Relaxed structures: Ca3Ti on amorphous HfO2

The learned potential PET-MAD made the oxide and the electrode by melting and quenching. DFT then relaxed the atoms toward forces of 0.1 eV/Å.

A periodic stack of oxide and electrode (Ca25Hf42O84Ti8), relaxed in r2SCAN:
159
Lattice="10.5 0 0 0 10.5 0 0 0 26.0774" pbc="T T T"
Hf 3.871 5.869 0.115
Hf 5.567 0.336 0.369
O 9.065 3.131 0.378
O 1.404 2.356 0.808
O 2.646 7.285 0.985
O 7.084 9.17 1.008
Hf 6.931 7.112 1.093
O 10.447 8.01 1.061
O 9.112 0.737 1.527
O 0.611 4.822 1.526
O 3.238 4.49 1.644
O 1.941 10.222 1.578
O 5.322 6.037 1.688
O 4.719 9.723 1.81
Hf 0.004 9.825 2.058
O 6.304 1.286 2.25
Hf 10.499 6.465 2.387
O 8.516 6.599 2.405
Hf 3.109 8.784 2.393
Hf 8.371 2.496 2.523
Hf 1.759 3.313 2.554
Hf 7.087 9.893 2.98
Hf 4.191 5.298 3.229
O 1.147 7.93 3.245
O 10.339 2.995 3.292
O 6.595 7.856 3.323
O 8.989 9.059 3.287
O 2.925 1.888 3.469
O 3.924 7.324 3.673
O 5.279 3.703 3.771
Hf 4.908 1.679 3.92
O 0.469 0.01 4.043
O 8.177 0.947 3.989
O 7.922 3.713 4.046
O 2.392 4.653 4.095
O 2.892 9.638 4.289
O 9.937 5.868 4.401
O 5.576 10.254 4.364
Hf 8.478 7.377 4.452
Hf 5.432 7.668 5.005
Hf 2.02 0.934 5.182
Hf 9.739 3.771 5.196
Hf 1.491 8.422 5.191
O 4.708 5.673 5.34
O 7.526 9.098 5.379
Hf 9.287 10.496 5.358
Hf 6.379 4.249 5.566
O 7.053 6.438 5.635
O 5.908 2.11 5.71
O 9.987 8.344 5.7
O 10.452 1.835 5.86
Hf 2.733 4.858 6.131
O 2.623 2.696 6.18
Hf 6.216 0.054 6.326
O 2.131 6.886 6.279
O 8.248 3.954 6.542
O 0.68 4.505 6.52
O 1.665 9.955 6.554
O 5.257 8.64 6.762
O 8.06 0.664 6.873
Ti 4.308 2.332 7.069
Ca 0.082 6.468 7.401
Ca 0.989 2.655 7.938
Ca 3.396 9.388 7.968
Ca 7.757 2.526 8.246
Ca 6.749 7.317 8.153
Ca 4.49 4.506 9.421
Ca 10.265 9.412 9.926
Ca 6.656 10.249 10.748
Ca 3.207 1.299 10.754
Ca 1.142 5.711 11.058
Ca 10.105 2.213 11.793
Ca 4.466 7.245 12.139
Ca 8.196 6.686 12.372
Ca 6.426 3.079 12.57
Ca 1.092 8.992 13.497
Ca 3.054 3.729 13.854
Ca 4.521 10.383 14.176
Ca 8.325 10.217 14.473
Ti 1.062 6.075 14.937
Ti 5.792 5.547 14.99
Ti 6.354 7.546 15.238
Ca 9.225 3.751 15.261
Ti 3.464 7.492 15.35
Ti 9.185 6.975 15.633
Ca 5.833 2.274 16.611
Ca 1.725 1.189 16.742
Ti 1.162 7.991 16.674
Ca 3.237 5.1 17.376
Ti 0.044 5.75 17.561
Ca 6.825 5.738 18.237
Ca 8.566 8.722 18.188
Ca 4.57 8.534 18.278
O 5.908 1.675 18.879
O 8.694 0.149 19.386
O 0.196 5.086 19.484
Hf 4.567 2.97 19.586
O 6.315 9.212 19.581
O 3.255 4.674 19.822
O 8.022 6.954 19.818
O 5.296 6.838 19.876
Hf 1.465 3.56 19.975
Hf 6.901 0.521 20.174
Hf 10.475 0.268 20.252
O 0.007 2.252 20.506
O 3.047 2.128 20.563
O 1.901 10.161 20.739
O 5.76 4.214 20.797
Hf 9.639 6.262 20.789
O 10.164 8.675 21.001
Hf 6.686 7.877 21.11
Hf 4.316 5.758 21.272
O 8.923 4.429 21.532
O 5.294 0.694 21.65
O 7.637 1.859 21.567
O 2.552 6.56 21.711
Hf 1.639 8.354 21.703
Hf 3.342 0.605 21.901
O 7.404 9.691 21.973
Hf 7.154 3.718 22.144
O 1.294 3.784 22.055
O 10.068 0.535 22.277
O 8.285 7.236 22.413
O 3.438 9.132 22.43
O 0.216 6.487 22.497
O 5.319 7.232 22.506
Hf 10.11 2.622 22.583
O 3.785 4.536 22.904
Hf 9.31 9.109 22.966
Hf 1.772 5.362 23.329
Hf 6.83 0.806 23.355
O 0.893 8.895 23.429
O 5.831 2.662 23.51
O 2.901 1.468 23.647
O 7.341 4.93 23.717
O 8.37 2.467 23.828
O 10.181 4.314 23.926
Hf 9.056 6.125 24.093
Hf 4.373 8.344 24.116
O 8.375 10.356 24.278
Hf 4.046 3.105 24.354
O 2.925 6.856 24.444
O 5.533 10.063 24.466
O 0.405 1.98 24.594
O 9.454 7.987 24.653
O 2.432 4.241 25.07
O 0.556 6.078 25.16
O 2.834 9.399 25.195
Hf 7.194 3.754 25.41
Hf 1.073 8.084 25.404
Hf 2.052 0.757 25.619
Hf 9.219 1.144 25.559
O 5.197 4.241 25.606
O 5.327 7.284 25.591
O 7.008 1.579 25.682
Hf 0.459 3.899 25.788
O 7.954 5.806 25.916
O 0.236 10.209 25.851
O 4.008 1.534 25.976

A periodic stack of oxide and electrode (Ca25Hf42O84Ti8), relaxed in r2SCAN:
159
Lattice="10.5 0 0 0 10.5 0 0 0 26.5564" pbc="T T T"
O 4.783 0.828 0.144
O 6.869 8.534 0.07
Hf 7.6 10.451 0.14
O 9.506 7.613 0.289
O 7.355 1.835 0.759
O 1.259 5.462 0.841
Hf 2.808 6.987 0.751
O 9.437 9.948 1.092
O 2.467 0.775 1.58
Hf 0.413 1.054 1.746
O 4.351 2.787 1.675
O 9.945 2.953 1.701
O 7.108 6.638 1.845
Hf 5.609 8.019 1.754
O 6.429 3.967 1.861
O 3.774 8.896 1.877
O 4.237 6.234 2.009
O 6.351 9.994 1.998
O 1.528 7.795 2.079
Hf 4.55 0.855 2.19
Hf 10.05 8.149 2.284
Hf 7.828 2.704 2.603
Hf 0.456 4.543 2.556
O 9.628 6.124 2.574
Hf 4.568 4.417 2.902
O 2.452 4.381 3.073
O 0.567 10.035 3.129
O 8.857 1.001 3.277
O 6.288 1.522 3.474
Hf 2.355 9.033 3.512
O 0.935 2.216 3.703
Hf 7.802 6.107 3.746
O 8.582 8.402 3.659
O 3.719 0.095 3.933
O 8.525 4.165 3.899
O 5.974 8.246 3.914
Hf 7.252 10.117 3.944
O 5.945 5.254 4.235
O 0.658 7.725 4.329
O 4.255 3.058 4.553
O 0.561 4.89 4.7
Hf 10.256 0.959 4.861
O 3.189 7.81 4.93
Hf 2.19 3.392 5.002
O 8.751 6.491 5.514
O 8.671 10.206 5.518
O 6.105 10.289 5.593
Hf 4.434 1.15 5.663
Hf 1.71 6.404 5.663
Hf 9.756 8.411 5.691
O 3.265 5.051 5.766
Hf 4.989 8.407 5.762
O 0.694 10.006 5.823
O 9.672 2.404 6.048
Hf 9.33 4.339 6.048
Hf 5.37 4.42 6.138
O 2.541 1.787 6.183
O 7.363 4.484 6.562
O 5.331 6.673 6.733
O 3.91 9.903 6.657
O 5.399 2.438 6.882
O 0.615 7.511 6.924
Ca 7.563 0.144 7.475
Ca 1.996 10.47 7.588
Ca 7.425 6.529 7.726
Ti 1.444 3.924 8.189
Ca 4.06 6.245 8.74
Ca 0.426 6.959 9.031
Ca 5.041 2.718 9.12
Ti 1.885 3.818 10.121
Ca 9.085 3.9 10.245
Ca 4.953 9.54 10.738
Ca 1.008 0.55 11.145
Ca 2.387 6.619 12.38
Ca 8.909 8.103 12.407
Ca 3.962 2.644 12.736
Ca 7.726 1.242 12.796
Ca 6.71 5.404 13.738
Ca 0.461 3.352 13.97
Ca 5.24 9.239 14.551
Ca 1.249 9.785 14.862
Ti 8.36 9.519 15.852
Ca 3.729 5.655 16.005
Ca 9.908 6.405 16.199
Ca 4 1.901 16.505
Ca 7.823 2.421 16.522
Ti 6.707 7.546 16.958
Ti 6.844 5.412 17.259
Ti 6.627 10.091 17.646
Ca 0.212 0.63 18.298
Ca 3.668 8.692 18.52
Ti 5.65 3.715 18.836
Ca 1.624 4.207 18.998
Ca 8.818 8.283 19.284
Hf 8.388 4.37 19.545
O 7.263 10.216 19.494
O 9.117 2.189 19.646
Ti 6.19 6.449 19.723
O 1.571 1.98 19.89
Hf 7.275 1.615 20.224
O 4.196 10.227 20.192
O 5.386 2.326 20.34
Hf 3.523 1.558 20.354
O 4.854 5.057 20.541
O 4.593 7.624 20.472
O 0.069 10.293 20.499
O 1.994 5.662 20.657
O 10.282 4.105 20.801
O 7.708 5.823 20.8
Hf 5.967 9.258 20.872
Hf 0.009 1.932 21.162
O 9.819 7.451 21.319
Hf 3.552 6.38 21.623
O 6.745 0.374 21.926
Hf 5.522 3.716 21.909
Hf 0.313 5.702 21.888
O 3.821 2.465 22.202
O 7.416 2.804 22.183
Hf 0.039 9.191 22.201
O 1.847 7.799 22.281
Hf 7.935 7.151 22.524
O 9.635 0.72 22.652
O 1.174 2.342 22.737
O 6.286 8.431 22.708
O 3.943 4.809 22.991
O 9.117 5.474 23.102
O 6.356 5.077 23.252
O 1.405 5.034 23.409
O 4.227 7.218 23.532
O 9.075 8.619 23.503
Hf 7.705 1.12 23.566
Hf 2.699 3.308 23.78
O 1.022 9.805 23.95
O 9.159 2.649 24.229
Hf 2.421 7.997 24.235
Hf 7.945 4.213 24.265
Hf 0.316 1.529 24.458
O 7.094 6.987 24.637
O 2.616 1.478 24.69
O 6.638 2.534 24.714
Hf 4.893 5.601 24.749
O 0.485 7.269 24.673
Hf 5.709 8.614 24.661
O 3.852 9.441 24.745
O 6.624 10.37 24.838
O 9.037 0.227 25.186
O 1.048 3.353 25.238
O 4.174 3.796 25.373
Hf 0.651 5.312 25.404
O 2.711 6.191 25.396
Hf 10.309 9.049 25.533
O 9.122 5.117 25.773
O 6.537 4.835 25.923
Hf 2.896 0.19 26.098
O 1.904 8.728 26.226
O 0.764 0.596 26.3
O 4.821 7.238 26.268
Hf 7.812 6.533 26.481
Hf 5.705 2.978 26.553

A periodic stack of oxide and electrode (Ca25Hf42O84Ti8), relaxed in r2SCAN:
159
Lattice="10.5 0 0 0 10.5 0 0 0 25.1887" pbc="T T T"
Hf 1.404 4.886 0.063
Hf 3.158 0.493 0.155
O 1.121 1.151 0.307
O 8.201 3.252 0.601
O 10.247 6.132 0.656
Hf 6.369 9.786 0.736
O 7.712 5.957 0.886
O 2.328 6.502 1.037
O 10.035 8.862 0.961
O 5.469 3.23 1.119
O 4.907 6.515 1.115
O 0.267 3.697 1.218
O 3.065 4.181 1.257
O 7.709 8.317 1.353
Hf 1.373 8.24 1.528
O 4.798 0.561 1.698
Hf 7.039 2.076 1.822
Hf 9.048 4.723 1.809
O 2.562 9.811 1.768
Hf 0.193 1.85 2.028
O 7.664 0.175 2.248
Hf 6.529 6.882 2.306
Hf 3.979 2.471 2.414
O 5.566 8.757 2.448
O 2.022 1.853 2.719
Hf 3.551 5.81 2.675
Hf 9.093 9.237 2.752
O 8.728 2.647 2.896
O 2.983 7.814 3.204
O 10.296 0.283 3.28
O 7.463 5.145 3.296
O 0.299 8.105 3.326
Hf 4.027 9.673 3.325
O 10.049 5.214 3.506
O 5.995 2.395 3.582
O 4.192 4.126 3.574
O 5.228 6.398 3.824
O 8.079 7.803 3.929
O 3.849 1.135 4.149
O 0.247 2.668 4.185
O 2.126 5.679 4.204
Hf 5.903 4.526 4.604
Hf 1.679 1.197 4.66
Hf 1.66 7.629 4.821
Hf 8.872 6.087 4.858
O 2.257 9.687 4.894
Hf 8.78 2.35 4.998
Hf 0.898 4.356 5.173
O 5.128 9.769 5.154
Hf 5.684 1.284 5.368
O 7.666 0.629 5.533
O 2.369 2.848 5.526
Ca 6.609 8.244 5.686
O 6.892 3.088 5.781
O 9.32 4.165 5.834
O 0.157 6.544 5.767
O 7.083 5.904 5.856
O 4.59 4.724 6.2
O 2.82 7.429 6.551
Ca 3.485 9.73 6.92
O 4.584 1.716 6.998
O 1.393 4.398 7.162
Hf 3.321 3.492 7.317
Hf 4.398 6.411 7.304
Ca 8.91 10.457 7.396
Ca 7.405 4.427 7.588
Ca 1.202 6.44 8.128
Ca 0.165 3.027 8.552
Ca 5.021 1.591 9.455
Ti 4.06 5.21 9.772
Ca 8.857 7.498 10.185
Ca 5.1 8.222 10.172
Ca 1.439 9.93 10.326
Ti 2.639 3.851 10.528
Ca 7.043 4.394 11.238
Ca 8.698 1.027 11.335
Ti 1.951 6.374 11.504
Ti 10.359 4.856 11.778
Ti 10.449 7.465 12.994
Ca 1.712 2.337 13.308
Ca 4.288 5.444 13.427
Ca 7.043 8.545 13.429
Ca 3.036 9.083 13.517
Ti 8.689 5.824 13.749
Ca 5.782 1.733 14
Ti 9.129 3.491 14.042
Ti 0.768 5.258 14.229
Ca 9.639 0.159 15.002
Ca 6.401 4.739 16.456
Ca 9.736 7.032 16.657
Ca 2.551 7.523 16.689
Ca 3.013 3.996 16.821
Ca 5.79 8.503 16.852
Ca 9.835 3.561 17.381
Ca 6.747 1.373 17.727
O 4.762 4.388 18.35
O 0.959 7.646 18.328
O 3.911 8.266 18.413
O 7.758 3.606 18.518
O 1.238 0.244 18.644
O 1.53 3.615 18.575
O 9.698 5.614 18.631
O 6.647 6.864 18.563
O 6.135 9.887 18.792
Hf 1.298 5.695 19.155
Hf 4.462 6.375 19.235
Hf 7.879 5.418 19.398
O 9.123 9.21 19.471
Hf 1.336 1.933 19.626
O 9.837 2.086 19.556
Hf 0.607 9.107 19.588
Hf 7.312 8.527 19.834
Hf 4.218 9.722 19.765
O 3.54 1.603 19.933
O 6.282 2.109 19.964
Hf 4.799 3.368 20.052
Hf 8.189 2.504 20.512
O 3.051 5.43 20.496
O 5.857 5.112 20.637
O 5.21 8.07 20.626
O 2.37 9.617 20.775
O 8.177 6.845 20.896
O 0.532 4.893 20.99
O 0.682 7.633 21.128
O 8.27 4.336 21.243
O 1.563 2.313 21.656
O 7.253 9.295 21.657
O 4.795 10.412 21.687
O 3.992 3.339 21.969
Hf 3.482 1.33 22.134
O 8.004 1.347 22.126
Hf 9.919 6.261 22.059
O 0.111 10.414 22.134
Hf 2.159 4.462 22.176
Hf 6.742 5.391 22.53
O 3.471 8.046 22.738
Hf 1.581 8.841 22.679
Hf 5.521 8.771 22.698
Hf 8.773 9.942 22.861
O 9.903 8.15 23.306
O 2.298 0.226 23.38
O 9.768 3.131 23.44
O 0.927 5.695 23.367
O 5.642 6.827 23.364
O 6.364 3.752 23.538
O 8.426 6.02 23.463
Hf 0.529 1.616 23.558
O 4.36 1.565 23.939
Hf 7.958 2.423 23.975
O 2.012 3.235 24
O 3.372 5.295 23.96
O 7.358 8.993 24.161
O 9.285 0.739 24.295
Hf 3.752 7.179 24.62
Hf 4.242 3.42 24.738
O 1.954 8.367 24.685
O 4.735 9.21 24.721
Hf 8.828 7.391 25.038
O 6.835 1.112 25.145

A periodic stack of oxide and electrode (Ca25Hf42O84Ti8), relaxed in r2SCAN:
159
Lattice="10.5 0 0 0 10.5 0 0 0 25.3434" pbc="T T T"
Hf 1.32 10.05 0.012
O 9.776 0.152 0.099
O 5.101 0.546 0.105
Hf 3.391 1.906 0.058
O 9.162 8.133 0.138
Hf 3.339 7.077 0.246
O 1.412 1.648 0.55
Hf 7.478 7.027 0.674
O 8.896 2.666 0.884
O 9.17 5.783 1.009
O 7.392 10.286 0.958
Hf 6.918 1.794 1.108
O 3.109 8.98 1.105
O 4.999 2.869 1.236
O 4.029 5.403 1.221
O 1.523 6.425 1.189
O 5.347 7.636 1.343
O 6.715 5.281 1.627
Hf 5.021 9.707 1.682
O 3.363 0.902 1.993
O 0.782 9.634 1.954
Hf 9.183 9.65 2.053
Hf 8.669 4.217 2.355
O 7.7 8.19 2.439
O 7.131 2.946 2.781
O 5.797 0.78 2.854
Hf 5.185 5.966 2.868
Hf 1.743 5.496 2.955
O 8.768 0.705 3.114
O 2.633 3.67 3.135
Hf 4.428 2.466 3.192
O 0.09 4.049 3.315
Hf 2.279 10.198 3.274
O 3.344 6.596 3.508
O 4.306 9.408 3.601
O 8.43 5.861 3.715
O 5.235 4.309 3.956
O 9.637 8.865 4.009
O 0.781 0.75 4.121
Hf 7.86 7.712 4.407
O 3.21 1.402 4.55
Hf 1.421 2.641 4.515
O 0.738 6.235 4.529
O 5.841 7.122 4.499
Hf 6.904 3.303 4.845
O 2.065 8.781 4.768
Hf 5.773 0.237 5.024
Hf 9.331 0.558 5.013
Hf 3.917 7.948 5.115
Hf 9.542 4.858 5.181
O 7.46 9.533 5.391
O 7.543 1.525 5.556
O 10.177 2.467 5.613
Hf 0.311 8.042 5.568
O 9.026 7.01 5.992
O 2.349 3.584 6.107
Ti 4.155 2.555 6.176
O 4.771 9.35 6.226
O 7.771 4.515 6.289
O 3.697 6.41 6.376
O 10.096 9.738 6.544
Ca 5.737 5.652 6.919
O 0.147 4.832 6.992
Hf 2.065 5.512 7.151
O 1.213 7.386 7.243
Ca 8.024 9.339 7.677
Ca 0.566 2.67 7.801
Ca 6.997 2.449 7.858
Ca 8.972 5.742 8.176
Ca 4.391 10.262 8.24
Ca 0.851 9.155 8.61
Ca 4.214 4.164 10.042
Ti 9.078 2.269 10.392
Ti 7.801 3.806 10.749
Ca 6.635 7.156 10.796
Ca 0.414 5.097 11.224
Ca 2.02 1.341 11.269
Ca 6.133 1.018 11.687
Ca 9.429 9.614 11.718
Ca 2.784 7.774 11.984
Ca 9.697 2.701 13.565
Ca 6.196 4.442 13.695
Ca 5.429 8.705 14.328
Ca 9.157 7.122 14.419
Ca 1.61 10.31 14.685
Ti 3.127 3.097 14.935
Ti 1.25 4.837 15.085
Ti 3.62 5.655 15.278
Ca 8.302 0.4 15.9
Ti 1.077 2.429 16.564
Ca 9.186 4.461 16.903
Ca 2.295 7.784 17.211
Ca 4.041 0.908 17.41
Ti 2.535 4.344 17.403
Ca 5.744 4.011 17.503
Ca 5.949 7.55 17.724
O 8.956 0.938 17.925
O 0.625 8.524 18.612
O 5.899 1.995 18.703
O 7.907 3.905 18.687
Hf 0.153 10.464 18.802
O 3.905 3.833 18.891
O 3.822 7.764 19.016
O 5.888 5.755 19.219
Hf 7.842 1.97 19.268
O 1.836 5.514 19.344
O 6.305 9 19.438
O 4.045 0.435 19.689
Hf 0.202 6.836 19.68
O 8.628 7.152 19.695
Hf 3.92 5.759 19.811
Hf 0.937 3.503 19.927
O 9.077 9.946 20.017
O 9.889 2.243 20.183
Hf 4.539 2.433 20.291
Hf 7.638 5.318 20.256
Hf 4.473 9.134 20.316
O 9.786 5.014 20.383
O 0.93 0.224 20.742
O 2.426 2.396 20.792
Hf 7.708 8.646 20.798
O 7.665 1.232 21.171
O 0.984 7.558 21.285
O 4.07 4.392 21.415
O 6.971 6.797 21.583
O 3.951 7.065 21.572
Hf 9.666 0.652 21.694
O 1.157 4.393 21.881
O 7.778 4.206 21.96
O 5.833 9.062 21.984
O 3.178 9.619 21.972
Hf 2.26 0.978 22.227
O 4.676 1.392 22.296
O 8.782 9.425 22.478
Hf 6.831 2.412 22.57
Hf 9.757 4.51 22.565
Hf 2.339 7.84 22.633
O 9.254 2.355 23.034
Hf 2.888 4.393 23.026
Hf 5.717 7.097 23.119
O 9.626 6.333 23.211
O 0.552 0.502 23.321
Hf 4.982 10.232 23.483
O 6.912 0.566 23.632
O 2.033 2.589 23.596
O 2.062 6.123 23.91
O 4.438 5.767 24.006
O 4.111 8.274 24.006
O 3.001 0.264 24.234
O 4.185 3.364 24.26
O 6.851 5.903 24.427
O 1.226 8.32 24.38
O 6.7 8.405 24.441
Hf 8.221 9.713 24.369
O 0.034 4.294 24.528
O 6.764 2.992 24.663
Hf 10.333 2.295 24.805
Hf 0.036 6.443 24.956
Hf 5.542 4.513 25.253

A periodic stack of oxide and electrode (Ca25Hf42O84Ti8), relaxed in r2SCAN:
159
Lattice="10.5 0 0 0 10.5 0 0 0 26.1474" pbc="T T T"
O 7.758 5.61 0.099
Hf 7.093 7.439 0.132
Hf 4.744 0.353 0.161
Hf 1.145 1.912 0.204
Hf 5.876 4.532 0.171
Hf 10.306 9.136 0.285
O 9.661 2.53 0.638
Hf 7.768 1.606 0.767
O 1.195 0.016 0.961
O 5.65 2.434 1.005
O 1.264 8.068 1.178
O 10.055 4.972 1.335
O 9.02 10.452 1.28
O 2.019 5.712 1.692
O 9.374 7.917 1.736
O 6.537 0.098 1.796
O 4.037 9.7 1.864
O 1.246 2.66 2.094
O 5.718 4.893 2.175
O 6.891 7.608 2.191
O 7.797 2.887 2.405
Hf 2.15 9.444 2.411
Hf 0.382 6.584 2.457
Hf 9.757 3.464 2.691
Hf 8.112 9.28 2.662
O 4.021 1.563 2.909
Hf 5.598 2.997 3.027
Hf 6.731 6.028 3.519
Hf 5.212 10.438 3.499
O 8.853 5.281 3.575
O 1.473 0.394 3.669
O 1.588 7.97 3.684
Hf 2.347 2.451 3.754
O 9.412 2.007 4.235
O 6.735 9.313 4.227
O 6.283 1.533 4.281
O 3.996 3.606 4.322
O 0.867 3.932 4.283
O 9.342 9.52 4.26
O 6.551 4.175 4.635
O 4.08 9.527 4.871
Hf 10.498 0.555 5.115
O 7.536 6.976 5.188
Hf 7.749 2.51 5.512
Hf 9.271 5.887 5.493
O 1.745 1.849 5.637
Hf 1.043 7.686 5.574
Hf 4.827 7.701 5.695
Hf 7.952 8.991 5.884
O 9.172 3.934 6.139
Hf 4.865 4.212 6.087
O 8.144 0.574 6.244
Hf 0.942 3.706 6.326
O 2.922 7.503 6.295
O 0.857 9.626 6.33
O 0.71 5.766 6.493
O 9.544 7.786 6.516
Ca 2.877 0.014 6.644
O 6.153 2.783 6.84
O 2.94 4.103 6.809
O 6.17 8.754 6.863
O 5.081 6.053 6.978
Ca 6.492 0.76 8.062
Ca 2.753 6.011 8.063
Ca 10.228 8.927 8.443
Ca 6.292 7.32 8.634
Ca 9.902 1.869 9.905
Ca 3.118 10.228 10.531
Ca 8.348 5.223 11.274
Ca 0.816 7.408 11.617
Ca 7.519 9.67 11.639
Ca 5.493 2.638 11.848
Ca 4.633 6.775 11.94
Ca 1.759 3.802 12.04
Ti 8.404 2.308 13.327
Ca 0.246 0.204 13.61
Ti 7.17 4.381 14.24
Ti 9.707 4.631 14.29
Ca 4.254 10.083 14.323
Ca 7.785 7.388 15.088
Ti 7.665 0.229 15.214
Ca 4.319 5.16 15.167
Ca 1.445 7.266 15.159
Ti 6.185 2.22 15.317
Ca 1.544 2.901 15.645
Ti 8.8 2.574 15.91
Ti 6.885 4.24 16.988
Ca 9.758 9.566 17.586
Ca 9.827 5.36 17.651
Ti 7.208 1.649 17.933
Ca 5.373 9.58 17.962
Ca 4.118 2.562 18.128
O 7.513 5.525 18.464
Ca 3.253 6.316 18.86
Ca 10.354 2.123 19.17
O 0.571 6.427 19.322
O 0.925 9.775 19.294
Hf 7.35 7.326 19.376
O 5.331 7.59 19.415
O 2.213 1.998 19.881
O 9.382 4.076 19.922
O 7.478 1.806 19.976
Hf 7.378 3.967 19.971
O 9.07 8.439 19.971
O 4.851 3.085 20.169
Hf 0.639 8.116 20.422
O 6.504 9.628 20.441
O 2.781 7.804 20.541
O 4.049 10.369 20.534
Hf 2.091 0.193 20.663
Hf 0.411 4.974 20.713
O 2.705 5.111 20.757
Hf 5.681 1.256 20.887
Hf 8.403 10.276 20.868
O 7.234 6.03 20.963
Hf 4.729 8.525 21.215
O 9.971 1.084 21.306
Hf 3.127 3.18 21.359
O 0.963 3.467 21.917
O 1.03 9.434 21.966
O 7.096 3.652 22.054
O 0.711 6.674 22.176
O 7.239 0.779 22.44
O 4.868 6.623 22.363
O 2.17 1.178 22.542
O 4.578 2.153 22.466
Hf 2.828 6.317 22.484
O 8.752 8.907 22.605
Hf 0.148 1.987 22.924
Hf 6.738 5.616 22.863
O 3.218 8.44 22.892
O 5.54 9.274 22.95
O 3.115 4.296 23.149
O 8.64 5.68 23.611
Hf 9.833 7.309 23.704
Hf 7.188 2.43 23.771
O 9.219 3.002 23.845
Hf 1.996 9.892 23.778
Hf 7.322 9.618 23.893
O 6.688 7.351 24.08
O 5.793 4.176 24.158
Hf 4.034 2.909 24.351
Hf 4.642 7.962 24.438
O 0.611 0.854 24.596
O 2.987 6.612 24.554
O 0.659 8.678 24.596
O 5.524 1.486 24.754
O 7.956 0.744 24.965
O 0.173 6.099 25.134
O 8.679 8.4 25.245
O 3.533 9.61 25.154
O 1.079 3.706 25.353
Hf 9.416 4.426 25.54
O 6.008 9.252 25.627
O 3.124 1.646 25.748
O 7.523 3.284 25.674
O 3.842 4.265 25.918
Hf 2.108 5.399 25.93
O 5.294 6.591 26.023

A periodic stack of oxide and electrode (Ca25Hf42O84Ti8), relaxed in r2SCAN:
159
Lattice="10.5 0 0 0 10.5 0 0 0 25.8038" pbc="T T T"
O 6.83 0.642 0.045
O 4.029 3.729 0.07
Hf 2.936 2.017 0.175
Hf 2.573 7.693 0.167
O 8.371 3.535 0.349
O 9.974 5.818 0.445
Hf 6.259 3.131 0.786
O 4.136 6.54 0.756
Hf 5.251 10.383 1.086
Hf 10.269 3.88 1.245
Hf 6.108 6.627 1.223
O 6.517 8.72 1.216
O 9.096 8.636 1.306
O 1.114 8.704 1.321
O 1.772 6.246 1.395
O 3.699 9.06 1.445
O 1.91 0.802 1.504
O 4.705 1.828 1.638
O 1.834 3.409 1.631
Hf 10.338 10.4 1.654
O 7.828 5.772 1.935
Hf 3.304 4.931 1.966
Hf 10.39 7.085 2.139
O 5.406 4.7 2.174
O 10.135 2.079 2.253
O 7.042 2.76 2.712
O 8.586 0.142 2.766
O 10.41 5.146 3.027
O 5.863 10.459 3.015
Hf 7.492 8.956 3.077
Hf 2.647 9.339 3.14
Hf 1.731 1.921 3.264
O 6.126 7.109 3.327
O 0.807 10.361 3.549
O 3.333 3.091 3.656
Hf 6.923 4.909 3.651
Hf 5.237 1.845 3.807
O 3.241 5.684 3.751
O 1.348 7.832 3.78
O 9.294 8.031 3.758
Hf 8.729 1.819 3.949
O 3.268 0.592 3.978
O 0.318 2.575 4.638
O 8.454 3.83 4.56
O 3.78 8.44 4.701
O 5.574 3.827 4.756
Hf 10.339 4.554 4.994
O 6.922 9.02 5.008
O 7.007 1.465 5.054
Hf 2.473 6.843 5.246
Hf 0.045 9.101 5.199
O 9.315 0.413 5.397
Hf 5.595 7.494 5.369
O 7.066 5.991 5.481
Hf 3.677 3.956 5.598
O 1.701 4.944 5.754
O 4.206 6.128 6.172
O 1.474 10.215 6.219
Hf 3.568 0.634 6.291
O 1.003 7.626 6.375
Hf 7.508 10.435 6.44
O 2.555 2.409 6.549
O 9.586 5.522 6.535
Ca 7.017 3.41 6.571
O 9.084 8.754 6.728
Ca 0.408 1.608 6.835
O 5.426 0.039 6.856
Hf 8.264 6.933 6.997
O 6.331 7.702 7.308
Ca 0.895 5.237 8.069
Ca 4.885 5.798 8.347
Ca 0.745 8.917 8.254
Ti 5.468 1.212 8.44
Ti 3.324 2.759 8.377
Ca 6.477 8.721 9.429
Ca 8.449 1.528 9.607
Ca 3.114 0.296 10.545
Ti 0.777 2.735 10.703
Ca 8.98 5.878 10.705
Ca 2.495 6.797 11.183
Ti 2.928 3.527 11.339
Ca 5.918 3.598 11.327
Ca 10.252 9.596 12.069
Ti 0.933 4.496 12.864
Ca 5.911 7.16 12.959
Ti 1.705 2.072 13.18
Ca 8.886 2.463 13.401
Ca 4.938 0.725 13.801
Ti 3.46 3.977 13.88
Ca 9.282 7.02 14.786
Ca 2.733 7.204 14.9
Ca 1.171 10.396 15.803
Ca 0.67 3.827 16.105
Ca 6.516 4.654 16.058
Ca 5.901 8.685 17.218
Ca 4.081 1.824 17.337
Ti 0.475 7.324 17.549
Ca 3.062 5.362 18.168
O 6.789 4.813 18.256
Ca 9.351 9.878 18.586
Hf 8.099 6.23 19.005
O 7.193 8.062 19.016
O 2.864 0.807 19.054
O 9.905 7.39 19.05
Ca 2.749 9.022 19.214
O 5.3 2.197 19.345
Hf 1.321 2.135 19.473
O 1.658 4.15 19.616
O 5.021 9.721 19.557
O 9.995 1.528 19.926
Hf 5.872 4.069 19.93
O 9.417 5.213 20.305
Hf 0.737 6.139 20.321
Hf 4.388 0.934 20.535
O 6.999 5.636 20.696
Hf 6.616 9.061 20.684
O 8.657 9.894 20.743
O 7.424 3.048 21.043
O 2.832 6.317 21.066
O 2.611 2.136 21.16
Hf 8.492 1.408 21.365
Hf 2.971 4.143 21.37
O 6.443 0.508 21.489
O 2.806 9.402 21.559
O 0.532 7.65 21.689
O 4.964 3.954 21.925
Hf 8.408 4.612 21.93
O 5.191 8.137 21.87
O 0.999 4.779 21.972
O 7.842 7.887 22.005
Hf 9.685 8.895 22.309
Hf 3.226 7.602 22.526
O 9.485 2.8 22.579
O 4.315 0.905 22.657
O 0.36 0.12 22.769
Hf 2.559 0.102 23.192
O 7.016 5.303 23.343
Hf 6.424 7.35 23.327
O 8.232 0.722 23.376
O 2.924 4.142 23.516
O 9.498 5.358 23.576
Hf 6.07 0.801 23.736
O 4.602 6.477 23.693
Hf 4.927 4.417 23.938
Hf 1.018 4.97 23.897
Hf 10.144 1.572 24.081
O 9.342 8.583 24.185
O 2.873 8.948 24.219
O 6.349 9.267 24.152
O 1.939 6.672 24.27
O 6.038 2.704 24.435
O 1.712 1.45 24.462
O 0.348 3.407 25.127
O 4.195 0.649 25.19
Hf 8.269 5.368 25.186
O 7.329 7.195 25.283
Hf 8.057 9.351 25.44
O 9.627 0.417 25.669
O 6.241 4.979 25.659
